Relaxed structures: Si0.09375Ge0.90625/Si0.5Ge0.5 on Si0.375Ge0.625(001)

Each layer is strained to the substrate's lattice, and an alloy is one quasirandom cell.

A superlattice of the two layers (Ge64Si32), relaxed in r2SCAN:
96
Lattice="7.8743 0 0 0 7.8743 0 0 0 33.5297" pbc="T T T"
Si 0.022 0.005 0.724
Ge 3.914 0.005 0.682
Ge 3.943 3.932 0.667
Ge 7.87 3.931 0.71
Si 1.952 0.007 2.078
Ge 5.924 0.023 2.101
Ge 1.979 3.93 2.105
Ge 5.897 3.915 2.131
Ge 1.97 1.936 3.501
Si 5.903 1.962 3.514
Ge 1.97 5.938 3.489
Ge 5.903 5.913 3.524
Ge 3.963 1.96 4.917
Ge 7.848 1.964 4.911
Ge 0.007 5.91 4.935
Ge 3.93 5.915 4.941
Ge 3.941 0.005 6.367
Ge 7.871 0.005 6.359
Ge 0 3.932 6.354
Ge 3.937 3.932 6.361
Ge 1.967 0.006 7.786
Ge 5.908 0 7.792
Ge 1.963 3.932 7.794
Ge 5.912 3.937 7.8
Ge 1.963 1.963 9.224
Ge 5.912 1.958 9.229
Ge 1.963 5.911 9.223
Ge 5.912 5.916 9.229
Ge 3.933 1.961 10.646
Ge 0.005 1.935 10.67
Ge 0 5.939 10.675
Ge 3.938 5.913 10.651
Si 0.021 0.003 12.092
Ge 3.914 0.003 12.097
Ge 3.942 3.933 12.065
Ge 7.869 3.933 12.062
Ge 5.936 0.029 13.491
Ge 1.965 3.939 13.477
Ge 5.909 3.907 13.503
Si 1.939 7.873 13.467
Ge 1.959 1.942 14.869
Si 5.913 1.968 14.903
Ge 1.959 5.933 14.881
Ge 5.913 5.905 14.896
Ge 3.953 1.982 16.282
Ge 7.856 1.988 16.307
Ge 3.937 5.893 16.309
Ge 7.873 5.886 16.333
Ge 3.941 0.007 17.724
Ge 7.869 0.006 17.744
Si 0.001 3.931 17.714
Si 3.935 3.931 17.684
Si 5.895 3.914 19.027
Si 1.978 3.953 19.029
Si 5.896 0.023 19.107
Si 1.977 7.859 19.098
Ge 1.994 1.987 20.428
Si 5.879 1.989 20.415
Si 1.995 5.888 20.405
Ge 5.879 5.885 20.423
Si 3.967 2.001 21.798
Ge 7.84 2.003 21.808
Ge 0.035 5.872 21.804
Si 3.905 5.873 21.793
Si 3.936 3.938 23.147
Ge 3.937 7.873 23.144
Si 0.001 3.938 23.207
Ge 0 7.874 23.209
Ge 1.988 0.031 24.615
Ge 1.985 3.906 24.553
Ge 5.889 3.97 24.552
Ge 5.886 7.842 24.614
Si 2.001 1.99 25.991
Ge 5.875 1.988 25.99
Ge 2 5.886 25.991
Si 5.874 5.885 25.99
Ge 0.032 2.003 27.367
Si 3.909 2.005 27.368
Si 3.966 5.87 27.366
Ge 7.842 5.871 27.366
Si 3.939 3.938 28.737
Ge 3.937 7.873 28.709
Si 7.873 3.938 28.783
Ge 0.001 7.873 28.771
Si 5.888 0.03 30.11
Si 5.896 3.908 30.096
Si 1.979 3.971 30.087
Si 1.988 7.842 30.113
Ge 1.998 1.971 31.44
Si 5.878 1.964 31.459
Si 1.998 5.904 31.464
Ge 5.878 5.911 31.452
Ge 7.855 1.939 32.837
Si 3.956 1.967 32.823
Ge 0.024 5.934 32.848
Si 3.917 5.907 32.834
